Relaxed structures: I-42d CaGeN2(110) on Fd-3m Si(110)

3 cells of CaGeN2(110) on 4 of Si(110), with [1-10] along [1-10]; the film is strained by +2.5% and −0.1% in the plane and −1.0% along its normal. The learned potential PET-MAD placed the film on the substrate, for up to three pairs of terminations. DFT then relaxed up to 6 Å on each side of the interface, with the rest of the substrate held and the rest of the film rigid, and the same atoms of each slab alone.

The interface (30 Ca, 30 Ge, 8 H, 60 N and 96 Si atoms), relaxed in r2SCAN+rVV10:
224
Lattice="-7.6806 0 0 -3.8403 -10.862 0 0 0 56" pbc="T T F"
H -7.673 -8.639 7.152
H -3.832 -8.639 7.152
H -9.589 -6.282 7.152
H -5.749 -6.282 7.152
H -7.673 -3.208 7.152
H -3.832 -3.208 7.152
H -5.749 -0.851 7.152
H -1.909 -0.851 7.152
Si -9.593 -10.842 8.367
Si -5.753 -10.842 8.367
Si -7.672 -9.507 8.368
Si -3.832 -9.507 8.368
Si -5.753 -5.411 8.367
Si -1.913 -5.411 8.367
Si -7.672 -4.076 8.368
Si -3.832 -4.076 8.368
Si -7.675 -8.139 10.268
Si -3.834 -8.139 10.268
Si -9.594 -6.785 10.266
Si -5.754 -6.785 10.266
Si -7.675 -2.708 10.268
Si -3.835 -2.708 10.268
Si -5.754 -1.354 10.266
Si -1.913 -1.354 10.266
Si -9.598 -10.858 12.182
Si -5.758 -10.858 12.182
Si -7.677 -9.503 12.18
Si -3.836 -9.503 12.18
Si -9.598 -5.427 12.182
Si -5.758 -5.427 12.182
Si -7.677 -4.072 12.18
Si -3.836 -4.072 12.18
Si -7.681 -8.146 14.095
Si -3.84 -8.146 14.095
Si -9.601 -6.789 14.095
Si -5.76 -6.789 14.095
Si -7.681 -2.716 14.095
Si -3.84 -2.716 14.095
Si -5.76 -1.358 14.095
Si -1.92 -1.358 14.095
Si -7.681 -9.504 16.015
Si -3.84 -9.504 16.015
Si -5.76 -5.431 16.015
Si -1.92 -5.431 16.015
Si -7.681 -4.073 16.015
Si -3.84 -4.073 16.015
Si -5.76 0 16.015
Si -1.92 0 16.015
Si -7.681 -8.146 17.935
Si -3.84 -8.146 17.935
Si -9.601 -6.789 17.935
Si -5.76 -6.789 17.935
Si -7.681 -2.716 17.935
Si -3.84 -2.716 17.935
Si -5.76 -1.358 17.935
Si -1.92 -1.358 17.935
Si -7.681 -9.504 19.855
Si -3.84 -9.504 19.855
Si -5.76 -5.431 19.855
Si -1.92 -5.431 19.855
Si -7.681 -4.073 19.855
Si -3.84 -4.073 19.855
Si -5.76 0 19.855
Si -1.92 0 19.855
Si -7.681 -8.146 21.775
Si -3.84 -8.146 21.775
Si -9.601 -6.789 21.775
Si -5.76 -6.789 21.775
Si -7.681 -2.716 21.775
Si -3.84 -2.716 21.775
Si -5.76 -1.358 21.775
Si -1.92 -1.358 21.775
Si -7.681 -9.504 23.696
Si -3.84 -9.504 23.696
Si -5.76 -5.431 23.696
Si -1.92 -5.431 23.696
Si -7.681 -4.073 23.696
Si -3.84 -4.073 23.696
Si -5.76 0 23.696
Si -1.92 0 23.696
Si -7.633 -8.089 25.591
Si -3.86 -8.095 25.561
Si -3.858 -2.775 25.595
Si -5.758 -1.395 25.564
Si -1.957 -1.402 25.644
Si -9.572 -6.769 25.661
Si -5.748 -6.697 25.72
Si -7.685 -2.741 25.669
Si -9.613 -10.755 27.314
Si -3.947 -9.558 27.349
Si -7.691 -9.428 27.492
Si -3.773 -4.162 27.507
Si -2.021 -0.054 27.6
Si -9.554 -5.51 27.691
Si -7.66 -4.06 27.666
Si -5.737 -5.479 27.865
Si -3.579 -2.285 28.822
Si -3.988 -8.406 29.298
Si -5.444 -0.942 29.323
Si -6.69 -2.829 29.443
Si -7.823 -8.2 29.503
Si -9.866 -7.015 29.536
Si -5.783 -7.016 29.863
Si -1.98 -0.943 29.924
N -2.393 -6.35 31.114
N -6.727 -3.287 31.098
N -2.666 -0.059 31.231
Ca -8.054 -5.238 31.277
Ge -3.94 -5.307 31.379
Ge -7.85 -9.587 31.462
N -5.66 -6.44 31.581
Ca -4.134 -2.259 31.597
Ge -8.144 -2.134 31.6
Ca -4.111 -9.846 31.704
N -1.971 -3.051 31.994
N -9.543 -9.968 32.105
N -7.338 -8.675 33.015
Ca -9.75 -7.609 33.102
N -7.666 -1.114 33.059
N -3.761 -4.928 33.238
Ge -5.913 -7.567 33.253
Ca -5.994 -4.168 33.441
Ge -2.188 -4.003 33.543
Ca -2.316 -0.535 33.546
Ge -5.992 -0.313 33.454
N -4.28 -8.385 33.672
N -8.24 -4.883 33.704
N -4.5 -1.368 33.711
N -6.277 -6.652 34.867
N -10.224 -10.403 35.08
N -2.443 -2.979 35.06
Ca -7.978 -9.302 35.246
Ge -4.102 -9.402 35.266
Ca -4.025 -6.069 35.275
Ge -7.908 -5.827 35.272
Ge -4.128 -2.223 35.334
Ca -7.883 -2.141 35.292
N -9.456 -6.835 35.525
N -5.741 -10.254 35.611
N -5.733 -3.094 35.604
N -3.783 -8.523 36.885
N -7.623 -4.902 36.885
N -3.783 -1.282 36.885
Ge -9.849 -7.629 37.188
Ca -6.009 -7.641 37.188
Ge -6.009 -4.008 37.188
Ca -2.169 -4.021 37.188
Ca -6.009 -0.4 37.188
Ge -2.169 -0.387 37.188
N -8.236 -8.526 37.489
N -4.396 -4.906 37.489
N -0.555 -1.285 37.489
N -6.317 -10.339 38.792
N -2.477 -6.718 38.792
N -6.317 -3.098 38.792
Ca -4.089 -9.452 39.091
Ge -7.93 -9.44 39.092
Ca -7.929 -5.831 39.091
Ge -4.09 -5.819 39.092
Ge -7.93 -2.199 39.092
Ca -4.089 -2.211 39.091
N -9.543 -10.334 39.393
N -5.703 -6.713 39.393
N -1.863 -3.093 39.393
N -7.623 -8.523 40.692
N -3.783 -4.902 40.692
N -7.623 -1.282 40.692
Ca -9.85 -7.641 40.995
Ge -6.009 -7.629 40.995
Ca -6.009 -4.021 40.995
Ge -2.169 -4.008 40.995
Ge -6.009 -0.387 40.995
Ca -2.169 -0.4 40.995
N -4.396 -8.526 41.296
N -8.236 -4.906 41.296
N -4.396 -1.285 41.296
N -10.158 -10.339 42.598
N -6.317 -6.718 42.598
N -2.477 -3.098 42.598
Ca -7.929 -9.452 42.897
Ge -4.09 -9.44 42.898
Ge -7.93 -5.819 42.898
Ca -4.089 -5.831 42.897
Ca -7.929 -2.211 42.897
Ge -4.09 -2.199 42.898
N -5.703 -10.334 43.199
N -9.543 -6.713 43.199
N -5.703 -3.093 43.199
N -3.772 -8.531 44.497
N -7.613 -4.91 44.497
N -3.772 -1.289 44.497
Ca -5.981 -7.716 44.754
Ge -9.857 -7.626 44.806
Ca -2.141 -4.095 44.754
Ge -6.017 -4.006 44.806
Ca -5.981 -0.474 44.754
Ge -2.176 -0.385 44.806
N -8.234 -8.503 45.073
N -4.393 -4.882 45.073
N -0.553 -1.261 45.073
N -6.323 -10.323 46.419
N -2.483 -6.703 46.419
N -6.323 -3.082 46.419
Ca -4.021 -9.598 46.716
Ge -7.938 -9.418 46.659
Ca -7.861 -5.978 46.716
Ge -4.098 -5.797 46.659
Ca -4.021 -2.357 46.716
Ge -7.938 -2.176 46.659
N -9.499 -10.36 46.915
N -5.659 -6.739 46.915
N -1.819 -3.119 46.915
N -7.707 -8.369 48.195
N -3.867 -4.749 48.195
N -7.707 -1.128 48.195
Ge -5.938 -7.91 48.28
Ge -2.097 -4.29 48.28
Ge -5.938 -0.669 48.28
Ca -9.816 -7.393 48.802
Ca -5.976 -3.773 48.802
Ca -2.136 -0.152 48.802
N -4.618 -8.864 48.91
N -8.459 -5.243 48.91
N -4.618 -1.623 48.91

The strained slab of I-42d CaGeN2(110) alone (30 Ca, 30 Ge and 60 N atoms), relaxed in r2SCAN+rVV10:
120
Lattice="-7.6806 0 0 -3.8403 -10.862 0 0 0 32" pbc="T T F"
N -6.556 -10.707 7.136
N -2.712 -7.084 7.138
N -6.554 -3.464 7.137
Ca -4.084 -9.226 7.258
Ca -7.925 -5.61 7.259
Ca -4.085 -1.989 7.258
N -9.66 -10.211 7.848
Ge -7.883 -9.755 7.763
N -5.817 -6.592 7.847
Ge -4.042 -6.133 7.763
N -1.978 -2.97 7.847
Ge -7.883 -2.513 7.762
N -7.604 -8.591 9.133
N -3.765 -4.969 9.133
N -7.605 -1.35 9.133
Ca -9.809 -7.819 9.33
Ca -5.97 -4.197 9.329
Ca -2.129 -0.579 9.328
Ge -6.044 -7.643 9.383
Ge -2.203 -4.021 9.383
Ge -6.044 -0.401 9.383
N -4.428 -8.552 9.618
N -8.269 -4.932 9.618
N -4.429 -1.311 9.618
N -10.177 -10.344 10.97
N -6.336 -6.723 10.97
N -2.495 -3.102 10.97
Ge -4.121 -9.469 11.236
Ge -7.961 -5.848 11.236
Ge -4.121 -2.227 11.236
Ca -7.925 -9.561 11.295
Ca -4.085 -5.939 11.295
Ca -7.925 -2.317 11.295
N -5.718 -10.373 11.544
N -9.559 -6.751 11.545
N -5.718 -3.131 11.545
N -3.807 -8.555 12.843
N -7.648 -4.934 12.843
N -3.807 -1.313 12.843
Ge -9.874 -7.66 13.146
Ca -6.034 -7.673 13.146
Ca -2.194 -4.052 13.146
Ge -6.034 -4.04 13.146
Ca -6.034 -0.432 13.146
Ge -2.193 -0.419 13.146
N -8.261 -8.558 13.447
N -4.42 -4.937 13.447
N -0.58 -1.316 13.447
N -6.342 -10.37 14.75
N -2.502 -6.75 14.75
N -6.342 -3.129 14.75
Ge -7.955 -9.472 15.05
Ca -4.114 -9.483 15.049
Ca -7.954 -5.863 15.049
Ge -4.114 -5.851 15.05
Ge -7.955 -2.23 15.05
Ca -4.114 -2.242 15.049
N -9.568 -10.366 15.351
N -5.728 -6.745 15.351
N -1.888 -3.124 15.351
N -7.648 -8.555 16.65
N -3.807 -4.934 16.65
N -7.648 -1.313 16.65
Ca -9.874 -7.673 16.953
Ge -6.034 -7.66 16.953
Ca -6.034 -4.052 16.953
Ge -2.193 -4.04 16.953
Ge -6.034 -0.419 16.953
Ca -2.194 -0.432 16.953
N -4.42 -8.558 17.254
N -8.261 -4.937 17.254
N -4.42 -1.316 17.254
N -10.182 -10.37 18.556
N -6.342 -6.75 18.556
N -2.502 -3.129 18.556
Ca -7.954 -9.483 18.855
Ge -4.114 -9.472 18.856
Ge -7.955 -5.851 18.856
Ca -4.114 -5.863 18.855
Ca -7.954 -2.242 18.855
Ge -4.114 -2.23 18.856
N -5.728 -10.366 19.157
N -9.568 -6.745 19.157
N -5.728 -3.124 19.157
N -3.797 -8.562 20.455
N -7.638 -4.941 20.455
N -3.797 -1.321 20.455
Ca -6.006 -7.747 20.712
Ca -2.166 -4.127 20.712
Ca -6.006 -0.506 20.712
Ge -9.882 -7.658 20.764
Ge -6.041 -4.037 20.764
Ge -2.201 -0.416 20.764
N -8.258 -8.534 21.031
N -4.418 -4.913 21.031
N -0.578 -1.293 21.031
N -6.348 -10.355 22.377
N -2.508 -6.734 22.377
N -6.348 -3.114 22.377
Ge -7.963 -9.449 22.617
Ge -4.122 -5.829 22.617
Ge -7.963 -2.208 22.617
Ca -4.045 -9.63 22.674
Ca -7.886 -6.009 22.674
Ca -4.045 -2.388 22.674
N -9.524 -10.392 22.873
N -5.684 -6.771 22.873
N -1.843 -3.15 22.873
N -7.732 -8.401 24.153
Ge -5.963 -7.942 24.238
N -3.892 -4.78 24.153
Ge -2.122 -4.321 24.238
N -7.732 -1.159 24.153
Ge -5.963 -0.701 24.238
Ca -9.841 -7.425 24.76
Ca -6.001 -3.804 24.76
Ca -2.161 -0.184 24.76
N -4.643 -8.896 24.868
N -8.483 -5.275 24.868
N -4.643 -1.654 24.868
